Relaxed crystal structures

TlGaTe2 (I4/mcm), relaxed in r2SCAN+rVV10:
{"group": "I4/mcm", "cell": {"a": 8.133, "c": 7.219}, "sites": [["Ga", "4a", 0, 0, 0.25], ["Tl", "4b", 0, 0.5, 0.25], ["Te", "8h", 0.1984, 0.6984, 0]]}
